Relaxed structures: P-3m1 SnS2(0001) on P-3m1 HfS2(0001)

1 cell of SnS2(0001) on 1 of HfS2(0001), with [2-1-10] along [11-20]; the film is strained by −0.9% and −0.9% in the plane and +1.0% along its normal. The learned potential PET-MAD placed the film on the substrate, for up to three pairs of terminations. DFT then relaxed up to 6 Å on each side of the interface, with the rest of the substrate held and the rest of the film rigid, and the same atoms of each slab alone.

The interface (4 Hf, 16 S and 4 Sn atoms), relaxed in r2SCAN+rVV10:
24
Lattice="3.6298 0 0 -1.8149 3.1435 0 0 0 57.6" pbc="T T F"
S 1.813 1.04 6.583
Hf 1.81 3.13 8.018
S -0.003 2.088 9.453
S 1.815 1.048 12.464
Hf 0 0 13.9
S 0 2.096 15.336
S 1.815 1.048 18.349
Hf 0 0 19.785
S 0 2.096 21.221
S 1.817 1.039 24.203
Hf 1.815 3.132 25.638
S 0.001 2.089 27.072
S 1.783 1.028 30.109
Sn -0.03 2.077 31.583
S 1.783 3.122 33.057
S -0.043 2.059 36.103
Sn 1.772 3.107 37.58
S 1.772 1.011 39.057
S -0.043 2.059 42.092
Sn 1.772 3.107 43.569
S 1.772 1.011 45.045
S -0.042 2.062 48.065
Sn 1.776 3.11 49.541
S 1.776 1.014 51.017

The strained slab of P-3m1 SnS2(0001) alone (8 S and 4 Sn atoms), relaxed in r2SCAN+rVV10:
12
Lattice="3.6298 0 0 -1.8149 3.1435 0 0 0 34.56" pbc="T T F"
S 1.772 1.004 6.815
Sn -0.041 2.053 8.289
S 1.774 3.099 9.767
S -0.043 2.059 12.831
Sn 1.772 3.107 14.308
S 1.772 1.011 15.785
S -0.043 2.059 18.82
Sn 1.772 3.107 20.297
S 1.772 1.011 21.773
S -0.042 2.062 24.793
Sn 1.776 3.11 26.269
S 1.776 1.014 27.745
